Relaxed crystal structures

ThNiCuGe2 (I-4m2), relaxed in r2SCAN:
{"group": "I-4m2", "cell": {"a": 4.159, "c": 9.888}, "sites": [["Th", "2a", 0, 0, 0], ["Cu", "2c", 0, 0.5, 0.25], ["Ni", "2d", 0, 0.5, 0.75], ["Ge", "4e", 0, 0, 0.3713]]}

ThCuZnGe2 (I-4m2), relaxed in r2SCAN:
{"group": "I-4m2", "cell": {"a": 4.087, "c": 11.023}, "sites": [["Th", "2a", 0, 0, 0], ["Cu", "2c", 0, 0.5, 0.25], ["Zn", "2d", 0, 0.5, 0.75], ["Ge", "4e", 0, 0, 0.3811]]}

ThNiZnGe2 (I-4m2), relaxed in r2SCAN:
{"group": "I-4m2", "cell": {"a": 4.17, "c": 10.133}, "sites": [["Th", "2a", 0, 0, 0], ["Ni", "2c", 0, 0.5, 0.25], ["Zn", "2d", 0, 0.5, 0.75], ["Ge", "4e", 0, 0, 0.3758]]}

ThNiCuGe2 (P4/nmm), relaxed in r2SCAN:
{"group": "P4/nmm", "origin": 2, "cell": {"a": 4.162, "c": 9.899}, "sites": [["Th", "2c", 0.25, 0.25, 0.7417], ["Cu", "2a", 0.75, 0.25, 0], ["Ni", "2b", 0.75, 0.25, 0.5], ["Ge", "2c", 0.25, 0.25, 0.1304], ["Ge", "2c", 0.25, 0.25, 0.3876]]}

ThCu2GeSi (I4mm), relaxed in r2SCAN:
{"group": "I4mm", "cell": {"a": 4.151, "c": 9.88}, "sites": [["Th", "2a", 0, 0, 0], ["Cu", "4b", 0, 0.5, 0.2445], ["Ge", "2a", 0, 0, 0.3794], ["Si", "2a", 0, 0, 0.6267]]}
